Relaxed structures from a DFT study of IrCl adsorbed on Ir(111) precovered with 16.5 Si per nm²

They can include metastable forms and reference structures, such as a clean host or a free molecule. Learned potentials proposed many of the starting structures, and made any amorphous part.

A slab (ClIr97Si17), relaxed in rev-vdW-DF2 with the first 64 atoms held:
115
Lattice="10.9144 0 0 -5.4572 9.4522 0 0 0 30" pbc="T T F"
Ir 1.364 0.788 6
Ir 4.093 0.788 6
Ir 6.822 0.788 6
Ir 9.55 0.788 6
Ir 0 3.151 6
Ir 2.729 3.151 6
Ir 5.457 3.151 6
Ir 8.186 3.151 6
Ir -1.364 5.514 6
Ir 1.364 5.514 6
Ir 4.093 5.514 6
Ir 6.822 5.514 6
Ir -2.729 7.877 6
Ir 0 7.877 6
Ir 2.729 7.877 6
Ir 5.457 7.877 6
Ir 0 0 8.228
Ir 2.729 0 8.228
Ir 5.457 0 8.228
Ir 8.186 0 8.228
Ir -1.364 2.363 8.228
Ir 1.364 2.363 8.228
Ir 4.093 2.363 8.228
Ir 6.822 2.363 8.228
Ir -2.729 4.726 8.228
Ir 0 4.726 8.228
Ir 2.729 4.726 8.228
Ir 5.457 4.726 8.228
Ir -4.093 7.089 8.228
Ir -1.364 7.089 8.228
Ir 1.364 7.089 8.228
Ir 4.093 7.089 8.228
Ir 0 1.575 10.456
Ir 2.729 1.575 10.456
Ir 5.457 1.575 10.456
Ir 8.186 1.575 10.456
Ir -1.364 3.938 10.456
Ir 1.364 3.938 10.456
Ir 4.093 3.938 10.456
Ir 6.822 3.938 10.456
Ir -2.729 6.301 10.456
Ir 0 6.301 10.456
Ir 2.729 6.301 10.456
Ir 5.457 6.301 10.456
Ir -4.093 8.665 10.456
Ir -1.364 8.665 10.456
Ir 1.364 8.665 10.456
Ir 4.093 8.665 10.456
Ir 1.364 0.788 12.684
Ir 4.093 0.788 12.684
Ir 6.822 0.788 12.684
Ir 9.55 0.788 12.684
Ir 0 3.151 12.684
Ir 2.729 3.151 12.684
Ir 5.457 3.151 12.684
Ir 8.186 3.151 12.684
Ir -1.364 5.514 12.684
Ir 1.364 5.514 12.684
Ir 4.093 5.514 12.684
Ir 6.822 5.514 12.684
Ir -2.729 7.877 12.684
Ir 0 7.877 12.684
Ir 2.729 7.877 12.684
Ir 5.457 7.877 12.684
Ir 0.006 0.001 14.907
Ir 5.458 0.004 14.9
Ir 1.365 2.362 14.87
Ir 4.099 2.364 14.909
Ir 6.806 2.36 14.895
Ir 9.543 2.372 14.89
Ir -2.723 4.717 14.909
Ir -0.017 4.713 14.89
Ir 2.736 4.733 14.919
Ir 5.46 4.712 14.899
Ir -4.09 7.085 14.913
Ir -1.367 7.083 14.873
Ir 1.378 7.087 14.922
Ir 4.088 7.098 14.932
Ir -2.734 9.443 14.882
Ir 2.726 9.45 14.91
Ir 0.039 1.588 17.121
Ir 2.755 1.583 17.104
Ir 8.182 1.575 17.103
Ir 1.388 3.94 17.115
Ir 0.029 6.302 17.122
Ir 5.44 6.292 17.135
Ir -1.316 8.663 17.086
Ir 4.099 3.954 17.215
Ir 6.825 3.954 17.152
Ir -2.69 6.302 17.16
Ir 1.381 8.674 17.225
Ir -1.331 3.946 17.277
Ir 2.738 6.304 17.299
Ir 4.122 8.709 17.263
Ir 5.467 1.573 17.434
Ir -4.028 8.664 17.357
Si 9.513 1.845 19.036
Si 3.686 0.505 19.141
Si 2.159 2.872 19.147
Si 7.764 4.95 19.114
Si 0.687 5.087 19.094
Si -0.49 7.505 19.137
Si 5.553 7.668 19.076
Si 1.004 0.767 19.201
Si 7.002 2.433 19.159
Si 2.702 8.214 19.172
Si 4.857 5.241 19.254
Si -2.857 7.523 19.271
Si 4.545 2.877 19.443
Si 6.169 0.119 19.516
Si -1.192 3.982 19.942
Si 2.689 6.012 19.885
Ir 4.472 9.338 20.273
Si 6.532 6.274 20.873
Cl 9.981 0.557 22.434

A slab (ClIr97Si17), relaxed in rev-vdW-DF2 with the first 64 atoms held:
115
Lattice="10.9144 0 0 -5.4572 9.4522 0 0 0 30" pbc="T T F"
Ir 1.364 0.788 6
Ir 4.093 0.788 6
Ir 6.822 0.788 6
Ir 9.55 0.788 6
Ir 0 3.151 6
Ir 2.729 3.151 6
Ir 5.457 3.151 6
Ir 8.186 3.151 6
Ir -1.364 5.514 6
Ir 1.364 5.514 6
Ir 4.093 5.514 6
Ir 6.822 5.514 6
Ir -2.729 7.877 6
Ir 0 7.877 6
Ir 2.729 7.877 6
Ir 5.457 7.877 6
Ir 0 0 8.228
Ir 2.729 0 8.228
Ir 5.457 0 8.228
Ir 8.186 0 8.228
Ir -1.364 2.363 8.228
Ir 1.364 2.363 8.228
Ir 4.093 2.363 8.228
Ir 6.822 2.363 8.228
Ir -2.729 4.726 8.228
Ir 0 4.726 8.228
Ir 2.729 4.726 8.228
Ir 5.457 4.726 8.228
Ir -4.093 7.089 8.228
Ir -1.364 7.089 8.228
Ir 1.364 7.089 8.228
Ir 4.093 7.089 8.228
Ir 0 1.575 10.456
Ir 2.729 1.575 10.456
Ir 5.457 1.575 10.456
Ir 8.186 1.575 10.456
Ir -1.364 3.938 10.456
Ir 1.364 3.938 10.456
Ir 4.093 3.938 10.456
Ir 6.822 3.938 10.456
Ir -2.729 6.301 10.456
Ir 0 6.301 10.456
Ir 2.729 6.301 10.456
Ir 5.457 6.301 10.456
Ir -4.093 8.665 10.456
Ir -1.364 8.665 10.456
Ir 1.364 8.665 10.456
Ir 4.093 8.665 10.456
Ir 1.364 0.788 12.684
Ir 4.093 0.788 12.684
Ir 6.822 0.788 12.684
Ir 9.55 0.788 12.684
Ir 0 3.151 12.684
Ir 2.729 3.151 12.684
Ir 5.457 3.151 12.684
Ir 8.186 3.151 12.684
Ir -1.364 5.514 12.684
Ir 1.364 5.514 12.684
Ir 4.093 5.514 12.684
Ir 6.822 5.514 12.684
Ir -2.729 7.877 12.684
Ir 0 7.877 12.684
Ir 2.729 7.877 12.684
Ir 5.457 7.877 12.684
Ir -0.004 0.013 14.88
Ir -1.35 2.376 14.902
Ir 1.343 2.365 14.887
Ir 4.093 2.353 14.878
Ir 6.833 2.369 14.876
Ir -0.009 4.709 14.892
Ir 2.728 4.73 14.929
Ir 5.453 4.734 14.931
Ir 8.195 4.708 14.895
Ir -1.358 7.095 14.884
Ir 1.373 7.09 14.909
Ir 6.813 7.081 14.896
Ir 0.002 9.446 14.904
Ir -2.724 9.451 14.888
Ir 2.738 9.451 14.878
Ir 4.088 7.08 14.951
Ir 2.722 1.572 17.106
Ir 8.182 1.565 17.067
Ir 4.094 3.941 17.124
Ir -2.724 6.3 17.088
Ir -0.013 6.31 17.078
Ir -4.088 8.655 17.105
Ir 0.033 1.542 17.199
Ir 5.467 1.589 17.16
Ir 1.385 3.926 17.206
Ir 6.809 3.937 17.225
Ir 4.11 8.651 17.152
Ir -1.372 3.967 17.277
Ir -1.357 8.671 17.253
Ir 1.385 8.682 17.257
Ir 2.703 6.296 17.423
Ir 5.455 6.288 17.377
Si 4.028 1.118 19.032
Si 9.378 2.211 19.028
Si -2.938 7.737 18.996
Si 2.05 2.682 19.146
Si 0.393 5.034 19.059
Si 7.447 5.248 19.108
Si 0.213 7.619 19.05
Si 5.509 8.409 19.11
Si 7.207 0.921 19.227
Si 5.869 2.891 19.2
Si 4.005 5.211 19.155
Si 2.844 8.246 19.184
Si 0.354 1.172 19.776
Si -1.58 4.271 20.059
Si 2.102 6.276 20.27
Si 5.754 6.393 20.292
Ir -1.351 8.682 20.317
Si 3.939 3.203 20.669
Cl -1.308 8.643 22.566

A slab (ClIr97Si17), relaxed in rev-vdW-DF2 with the first 64 atoms held:
115
Lattice="10.9144 0 0 -5.4572 9.4522 0 0 0 30" pbc="T T F"
Ir 1.364 0.788 6
Ir 4.093 0.788 6
Ir 6.822 0.788 6
Ir 9.55 0.788 6
Ir 0 3.151 6
Ir 2.729 3.151 6
Ir 5.457 3.151 6
Ir 8.186 3.151 6
Ir -1.364 5.514 6
Ir 1.364 5.514 6
Ir 4.093 5.514 6
Ir 6.822 5.514 6
Ir -2.729 7.877 6
Ir 0 7.877 6
Ir 2.729 7.877 6
Ir 5.457 7.877 6
Ir 0 0 8.228
Ir 2.729 0 8.228
Ir 5.457 0 8.228
Ir 8.186 0 8.228
Ir -1.364 2.363 8.228
Ir 1.364 2.363 8.228
Ir 4.093 2.363 8.228
Ir 6.822 2.363 8.228
Ir -2.729 4.726 8.228
Ir 0 4.726 8.228
Ir 2.729 4.726 8.228
Ir 5.457 4.726 8.228
Ir -4.093 7.089 8.228
Ir -1.364 7.089 8.228
Ir 1.364 7.089 8.228
Ir 4.093 7.089 8.228
Ir 0 1.575 10.456
Ir 2.729 1.575 10.456
Ir 5.457 1.575 10.456
Ir 8.186 1.575 10.456
Ir -1.364 3.938 10.456
Ir 1.364 3.938 10.456
Ir 4.093 3.938 10.456
Ir 6.822 3.938 10.456
Ir -2.729 6.301 10.456
Ir 0 6.301 10.456
Ir 2.729 6.301 10.456
Ir 5.457 6.301 10.456
Ir -4.093 8.665 10.456
Ir -1.364 8.665 10.456
Ir 1.364 8.665 10.456
Ir 4.093 8.665 10.456
Ir 1.364 0.788 12.684
Ir 4.093 0.788 12.684
Ir 6.822 0.788 12.684
Ir 9.55 0.788 12.684
Ir 0 3.151 12.684
Ir 2.729 3.151 12.684
Ir 5.457 3.151 12.684
Ir 8.186 3.151 12.684
Ir -1.364 5.514 12.684
Ir 1.364 5.514 12.684
Ir 4.093 5.514 12.684
Ir 6.822 5.514 12.684
Ir -2.729 7.877 12.684
Ir 0 7.877 12.684
Ir 2.729 7.877 12.684
Ir 5.457 7.877 12.684
Ir 0.002 -0.001 14.887
Ir 5.472 0 14.93
Ir -1.367 2.374 14.901
Ir 1.356 2.364 14.875
Ir 6.806 2.354 14.896
Ir -2.721 4.721 14.911
Ir -0.02 4.717 14.886
Ir 2.73 4.726 14.905
Ir 5.44 4.723 14.901
Ir -4.085 7.087 14.913
Ir -1.368 7.081 14.866
Ir 1.38 7.09 14.914
Ir 4.085 7.071 14.889
Ir 2.714 9.449 14.89
Ir -2.735 9.45 14.889
Ir 4.093 2.364 14.952
Ir 0.03 1.563 17.13
Ir 1.383 3.938 17.097
Ir 6.803 3.982 17.11
Ir 0.035 6.299 17.07
Ir 4.106 8.628 17.076
Ir -1.33 8.674 17.094
Ir 2.737 1.597 17.198
Ir 8.2 1.57 17.166
Ir -2.712 6.308 17.215
Ir 5.444 6.298 17.184
Ir 5.449 1.562 17.258
Ir 4.109 3.93 17.313
Ir -1.344 3.961 17.328
Ir -4.085 8.648 17.267
Ir 1.386 8.658 17.286
Ir 2.715 6.309 17.36
Si 6.939 2.527 18.974
Si 3.714 0.482 19.092
Si 9.641 2.084 19.079
Si 0.492 5.004 19.087
Si 7.462 5.072 19.143
Si -0.768 7.306 19.052
Si 5.32 8.136 19.139
Si 3.11 9.404 19.088
Si 2.018 2.959 19.201
Si 4.318 5.623 19.213
Si 1.073 0.805 19.275
Si -3.076 7.665 19.279
Si 4.237 3.342 19.721
Si 2.194 6.532 19.768
Si 1.016 8.719 19.804
Si -1.472 4.152 20.09
Ir 5.452 1.425 20.289
Si 6.16 6.465 20.754
Cl 5.599 1.367 22.59

A slab (ClIr97Si17), relaxed in rev-vdW-DF2 with the first 64 atoms held:
115
Lattice="10.9144 0 0 -5.4572 9.4522 0 0 0 30" pbc="T T F"
Ir 1.364 0.788 6
Ir 4.093 0.788 6
Ir 6.822 0.788 6
Ir 9.55 0.788 6
Ir 0 3.151 6
Ir 2.729 3.151 6
Ir 5.457 3.151 6
Ir 8.186 3.151 6
Ir -1.364 5.514 6
Ir 1.364 5.514 6
Ir 4.093 5.514 6
Ir 6.822 5.514 6
Ir -2.729 7.877 6
Ir 0 7.877 6
Ir 2.729 7.877 6
Ir 5.457 7.877 6
Ir 0 0 8.228
Ir 2.729 0 8.228
Ir 5.457 0 8.228
Ir 8.186 0 8.228
Ir -1.364 2.363 8.228
Ir 1.364 2.363 8.228
Ir 4.093 2.363 8.228
Ir 6.822 2.363 8.228
Ir -2.729 4.726 8.228
Ir 0 4.726 8.228
Ir 2.729 4.726 8.228
Ir 5.457 4.726 8.228
Ir -4.093 7.089 8.228
Ir -1.364 7.089 8.228
Ir 1.364 7.089 8.228
Ir 4.093 7.089 8.228
Ir 0 1.575 10.456
Ir 2.729 1.575 10.456
Ir 5.457 1.575 10.456
Ir 8.186 1.575 10.456
Ir -1.364 3.938 10.456
Ir 1.364 3.938 10.456
Ir 4.093 3.938 10.456
Ir 6.822 3.938 10.456
Ir -2.729 6.301 10.456
Ir 0 6.301 10.456
Ir 2.729 6.301 10.456
Ir 5.457 6.301 10.456
Ir -4.093 8.665 10.456
Ir -1.364 8.665 10.456
Ir 1.364 8.665 10.456
Ir 4.093 8.665 10.456
Ir 1.364 0.788 12.684
Ir 4.093 0.788 12.684
Ir 6.822 0.788 12.684
Ir 9.55 0.788 12.684
Ir 0 3.151 12.684
Ir 2.729 3.151 12.684
Ir 5.457 3.151 12.684
Ir 8.186 3.151 12.684
Ir -1.364 5.514 12.684
Ir 1.364 5.514 12.684
Ir 4.093 5.514 12.684
Ir 6.822 5.514 12.684
Ir -2.729 7.877 12.684
Ir 0 7.877 12.684
Ir 2.729 7.877 12.684
Ir 5.457 7.877 12.684
Ir -1.364 2.386 14.883
Ir 1.355 2.366 14.87
Ir 4.09 2.365 14.889
Ir 6.825 2.368 14.888
Ir -2.714 4.716 14.906
Ir -0.021 4.721 14.89
Ir 2.729 4.726 14.899
Ir 5.459 4.726 14.909
Ir -4.084 7.091 14.916
Ir -1.367 7.086 14.883
Ir 1.368 7.099 14.925
Ir 4.094 7.099 14.894
Ir -5.451 9.446 14.913
Ir -2.744 9.446 14.896
Ir 0.004 9.446 14.929
Ir 2.726 9.444 14.924
Ir 0.013 1.559 17.092
Ir 8.19 1.577 17.106
Ir 1.375 3.928 17.112
Ir -2.722 6.296 17.149
Ir -0.002 6.31 17.147
Ir 5.44 6.323 17.136
Ir -1.362 8.682 17.139
Ir 2.734 1.571 17.157
Ir 5.451 1.566 17.199
Ir 6.818 3.959 17.164
Ir 2.729 6.308 17.173
Ir 4.074 8.671 17.162
Ir -1.358 3.928 17.298
Ir 4.091 3.934 17.292
Ir 1.403 8.642 17.373
Ir -4.091 8.657 17.52
Si 4.064 0.774 19.081
Si 6.948 1.106 19.093
Si 9.601 1.754 19.064
Si 2.487 3.097 19.092
Si 5.691 3.13 19.135
Si 0.408 4.893 19.066
Si 4.209 5.555 19.096
Si -0.311 7.728 19.103
Si 1.188 1.002 19.169
Si 7.672 5.002 19.152
Si -2.705 7.525 19.225
Si 5.595 7.569 19.31
Si 2.087 6.511 19.503
Si 3.732 8.93 19.604
Si -1.406 3.852 20.04
Ir 1.507 8.589 20.323
Si 4.103 3.809 20.799
Si 6.949 6.473 20.982
Cl 1.283 8.726 22.588

A slab (ClIr97Si17), relaxed in rev-vdW-DF2 with the first 64 atoms held:
115
Lattice="10.9144 0 0 -5.4572 9.4522 0 0 0 30" pbc="T T F"
Ir 1.364 0.788 6
Ir 4.093 0.788 6
Ir 6.822 0.788 6
Ir 9.55 0.788 6
Ir 0 3.151 6
Ir 2.729 3.151 6
Ir 5.457 3.151 6
Ir 8.186 3.151 6
Ir -1.364 5.514 6
Ir 1.364 5.514 6
Ir 4.093 5.514 6
Ir 6.822 5.514 6
Ir -2.729 7.877 6
Ir 0 7.877 6
Ir 2.729 7.877 6
Ir 5.457 7.877 6
Ir 0 0 8.228
Ir 2.729 0 8.228
Ir 5.457 0 8.228
Ir 8.186 0 8.228
Ir -1.364 2.363 8.228
Ir 1.364 2.363 8.228
Ir 4.093 2.363 8.228
Ir 6.822 2.363 8.228
Ir -2.729 4.726 8.228
Ir 0 4.726 8.228
Ir 2.729 4.726 8.228
Ir 5.457 4.726 8.228
Ir -4.093 7.089 8.228
Ir -1.364 7.089 8.228
Ir 1.364 7.089 8.228
Ir 4.093 7.089 8.228
Ir 0 1.575 10.456
Ir 2.729 1.575 10.456
Ir 5.457 1.575 10.456
Ir 8.186 1.575 10.456
Ir -1.364 3.938 10.456
Ir 1.364 3.938 10.456
Ir 4.093 3.938 10.456
Ir 6.822 3.938 10.456
Ir -2.729 6.301 10.456
Ir 0 6.301 10.456
Ir 2.729 6.301 10.456
Ir 5.457 6.301 10.456
Ir -4.093 8.665 10.456
Ir -1.364 8.665 10.456
Ir 1.364 8.665 10.456
Ir 4.093 8.665 10.456
Ir 1.364 0.788 12.684
Ir 4.093 0.788 12.684
Ir 6.822 0.788 12.684
Ir 9.55 0.788 12.684
Ir 0 3.151 12.684
Ir 2.729 3.151 12.684
Ir 5.457 3.151 12.684
Ir 8.186 3.151 12.684
Ir -1.364 5.514 12.684
Ir 1.364 5.514 12.684
Ir 4.093 5.514 12.684
Ir 6.822 5.514 12.684
Ir -2.729 7.877 12.684
Ir 0 7.877 12.684
Ir 2.729 7.877 12.684
Ir 5.457 7.877 12.684
Ir 0.01 0.008 14.919
Ir 8.189 0.008 14.899
Ir -1.358 2.377 14.915
Ir 1.351 2.352 14.888
Ir 4.092 2.353 14.889
Ir 6.812 2.364 14.91
Ir -0.019 4.712 14.894
Ir 2.716 4.732 14.904
Ir 5.454 4.715 14.89
Ir 8.178 4.713 14.927
Ir -4.077 7.091 14.903
Ir -1.368 7.084 14.881
Ir 1.373 7.088 14.911
Ir 4.087 7.093 14.895
Ir -2.738 9.436 14.893
Ir 0.004 9.448 14.9
Ir 2.761 1.577 17.101
Ir 8.23 1.576 17.128
Ir 1.386 3.937 17.119
Ir 4.084 3.96 17.142
Ir 0.029 6.295 17.132
Ir 5.459 6.321 17.087
Ir -1.304 8.664 17.13
Ir 4.116 8.653 17.147
Ir 6.796 3.955 17.222
Ir -2.7 6.312 17.16
Ir 1.422 8.652 17.195
Ir 0.018 1.575 17.27
Ir 5.47 1.569 17.295
Ir -1.331 3.926 17.279
Ir 2.728 6.309 17.262
Ir -4.03 8.662 17.42
Si 6.979 2.188 19.107
Si 1.944 2.735 19.139
Si 8.001 4.916 19.092
Si 0.792 5.146 19.118
Si 4.594 5.323 19.061
Si 5.364 7.774 19.102
Si 3.304 0.335 19.176
Si 4.361 2.699 19.199
Si -0.604 7.37 19.188
Si 2.844 8.684 19.232
Si 5.896 0.037 19.302
Si 9.413 1.462 19.288
Si -2.96 7.414 19.343
Si 0.795 0.644 19.453
Si -1.03 3.789 19.814
Si 2.665 6.37 19.836
Ir 6.131 4.045 20.264
Si 6.382 6.494 20.958
Cl 5.487 3.519 22.435

A slab (Ir96Si17), relaxed in rev-vdW-DF2 with the first 64 atoms held:
113
Lattice="10.9144 0 0 -5.4572 9.4522 0 0 0 30" pbc="T T F"
Ir 1.364 0.788 6
Ir 4.093 0.788 6
Ir 6.822 0.788 6
Ir 9.55 0.788 6
Ir 0 3.151 6
Ir 2.729 3.151 6
Ir 5.457 3.151 6
Ir 8.186 3.151 6
Ir -1.364 5.514 6
Ir 1.364 5.514 6
Ir 4.093 5.514 6
Ir 6.822 5.514 6
Ir -2.729 7.877 6
Ir 0 7.877 6
Ir 2.729 7.877 6
Ir 5.457 7.877 6
Ir 0 0 8.228
Ir 2.729 0 8.228
Ir 5.457 0 8.228
Ir 8.186 0 8.228
Ir -1.364 2.363 8.228
Ir 1.364 2.363 8.228
Ir 4.093 2.363 8.228
Ir 6.822 2.363 8.228
Ir -2.729 4.726 8.228
Ir 0 4.726 8.228
Ir 2.729 4.726 8.228
Ir 5.457 4.726 8.228
Ir -4.093 7.089 8.228
Ir -1.364 7.089 8.228
Ir 1.364 7.089 8.228
Ir 4.093 7.089 8.228
Ir 0 1.575 10.456
Ir 2.729 1.575 10.456
Ir 5.457 1.575 10.456
Ir 8.186 1.575 10.456
Ir -1.364 3.938 10.456
Ir 1.364 3.938 10.456
Ir 4.093 3.938 10.456
Ir 6.822 3.938 10.456
Ir -2.729 6.301 10.456
Ir 0 6.301 10.456
Ir 2.729 6.301 10.456
Ir 5.457 6.301 10.456
Ir -4.093 8.665 10.456
Ir -1.364 8.665 10.456
Ir 1.364 8.665 10.456
Ir 4.093 8.665 10.456
Ir 1.364 0.788 12.684
Ir 4.093 0.788 12.684
Ir 6.822 0.788 12.684
Ir 9.55 0.788 12.684
Ir 0 3.151 12.684
Ir 2.729 3.151 12.684
Ir 5.457 3.151 12.684
Ir 8.186 3.151 12.684
Ir -1.364 5.514 12.684
Ir 1.364 5.514 12.684
Ir 4.093 5.514 12.684
Ir 6.822 5.514 12.684
Ir -2.729 7.877 12.684
Ir 0 7.877 12.684
Ir 2.729 7.877 12.684
Ir 5.457 7.877 12.684
Ir 0.001 0.013 14.901
Ir 2.727 0.005 14.857
Ir 5.468 0.002 14.87
Ir -1.348 2.37 14.915
Ir 1.344 2.363 14.888
Ir 4.096 2.372 14.905
Ir 6.824 2.367 14.883
Ir -2.717 4.714 14.902
Ir -0.009 4.705 14.892
Ir -1.359 7.08 14.857
Ir 1.377 7.084 14.91
Ir 4.088 7.075 14.947
Ir 6.813 7.08 14.91
Ir 2.735 9.449 14.881
Ir 2.736 4.726 14.956
Ir 5.444 4.729 14.955
Ir 2.734 1.545 17.079
Ir 8.161 1.55 17.081
Ir -2.733 6.318 17.124
Ir -0.014 6.308 17.075
Ir -4.069 8.641 17.123
Ir -1.365 8.654 17.063
Ir 5.442 1.554 17.216
Ir 1.375 3.932 17.161
Ir 6.811 3.943 17.152
Ir 1.351 8.643 17.226
Ir 4.102 8.637 17.151
Ir 0.013 1.528 17.274
Ir -1.392 3.959 17.282
Ir 5.449 6.285 17.319
Ir 4.078 3.888 17.398
Ir 2.688 6.294 17.405
Si 9.285 2.197 19.045
Si 1.787 2.506 19.032
Si 0.335 5 19.027
Si 3.923 0.816 19.071
Si 5.852 2.987 19.144
Si 7.365 5.294 19.084
Si -0.065 7.702 19.073
Si -2.626 7.921 19.084
Si 2.799 8.285 19.148
Si 5.549 8.427 19.08
Si 7.01 0.884 19.172
Si 3.953 5.418 19.262
Si 0.169 1.122 19.984
Si -1.659 4.288 20.008
Si 3.752 3.257 20.186
Si 1.979 6.323 20.174
Si 5.742 6.45 20.31
